Relaxed point defects in PbVO3 (P4mm)

Each is one defect in a periodic cell, named by the atoms that it adds and removes. Nearby atoms may have rearranged, and its site needn't be the most stable one. Unless it was free, the lattice is the bulk crystal's, which may come from another functional.

One O vacancy (O47Pb16V16, net moment 2 μB), relaxed in r2SCAN+U:
79
Lattice="-7.5798 7.5798 0 -7.5798 -7.5798 0 22.7393 0 9.5384" pbc="T T T"
Pb -7.55 -4.111 0.714
Pb -3.733 -4.111 0.714
Pb -11.313 -0.349 0.718
Pb -7.543 -0.34 0.7
Pb -3.74 -0.34 0.7
Pb 0.03 -0.349 0.718
Pb -7.542 3.461 0.701
Pb -3.741 3.461 0.701
O -5.641 -0.331 2.142
O -7.533 1.561 2.143
O -3.75 1.561 2.143
O -5.641 3.452 2.144
O -3.674 -6.017 2.181
O -5.641 -4.051 2.178
O -1.844 -4.115 2.184
O -7.545 -2.222 2.184
O -3.738 -2.222 2.184
O 0.036 -2.237 2.187
O 1.938 -0.407 2.185
O -9.424 -0.342 2.187
O -1.858 -0.342 2.187
O -0.029 1.563 2.181
O -1.859 3.464 2.184
O -3.739 5.343 2.187
V 1.938 1.562 2.532
V -5.641 1.561 2.733
V -1.836 -6.018 2.779
V -5.641 -2.215 2.778
V -1.852 -2.229 2.788
V 1.938 -2.245 2.782
V -1.866 1.562 2.779
V -1.851 5.351 2.788
O 1.938 -6.02 4.381
O 1.938 -2.254 4.434
O -1.853 -2.231 4.438
O 5.73 -2.231 4.438
O -1.871 1.563 4.431
O 5.748 1.563 4.431
O 1.938 5.367 4.429
Pb 3.824 -4.133 5.443
Pb 7.633 -0.325 5.441
Pb 11.404 -0.325 5.441
Pb 7.632 3.446 5.442
Pb 7.635 -4.136 5.454
Pb 0.055 -0.323 5.454
Pb 3.822 -0.323 5.454
Pb 3.821 3.444 5.454
O 7.639 -6.02 6.932
O 5.739 -4.126 6.889
O 9.518 -4.14 6.933
O 3.832 -2.219 6.889
O 7.626 -2.239 6.887
O 11.411 -2.239 6.887
O 1.938 -0.318 6.932
O 5.718 -0.332 6.887
O 9.518 -0.331 6.926
O 13.318 -0.332 6.887
O 3.817 1.56 6.933
O 7.627 1.56 6.927
O 11.41 1.56 6.927
O 5.718 3.454 6.889
O 9.518 3.452 6.928
O 7.625 5.361 6.889
V 5.729 -2.229 7.482
V 9.518 -2.228 7.501
V 13.308 -2.229 7.482
V 5.729 1.561 7.501
V 9.518 1.56 7.531
V 13.307 1.561 7.501
V 9.518 5.35 7.501
V 9.518 -6.02 7.562
O 13.306 -6.019 9.144
O 9.518 -2.23 9.144
O 13.307 -2.228 9.126
O 17.098 -2.225 9.144
O 13.31 1.56 9.144
O 13.309 5.352 9.126
O 9.518 1.561 9.18
O 17.098 1.56 9.209
